Relaxed point defects in TiSbCo (F-43m)

Each is one defect in a periodic cell, named by the atoms that it adds and removes. Nearby atoms may have rearranged, and its site needn't be the most stable one. Unless it was free, the lattice is the bulk crystal's, which may come from another functional.

One interstitial H atom (Co4HSb4Ti4, net moment 0.8 μB), relaxed in r2SCAN+rVV10 with the lattice free:
13
Lattice="0 -0.0563 -5.901 5.8072 0 0 5.8072 -5.9573 -5.9573" pbc="T T T"
Co 7.249 -4.56 -10.342
Ti 5.82 -3.08 -8.842
Sb 8.698 -3.087 -8.836
Co 4.431 -4.531 -7.391
H 5.951 -4.531 -7.391
Co 7.249 -1.581 -7.363
Ti 8.683 -3.03 -5.89
Sb 2.89 -0.075 -5.89
Ti 5.82 -0.082 -5.883
Sb 5.785 -2.967 -5.826
Co 4.305 -1.553 -4.412
Sb 5.785 -0.139 -2.998
Ti 2.875 -0.075 -2.935
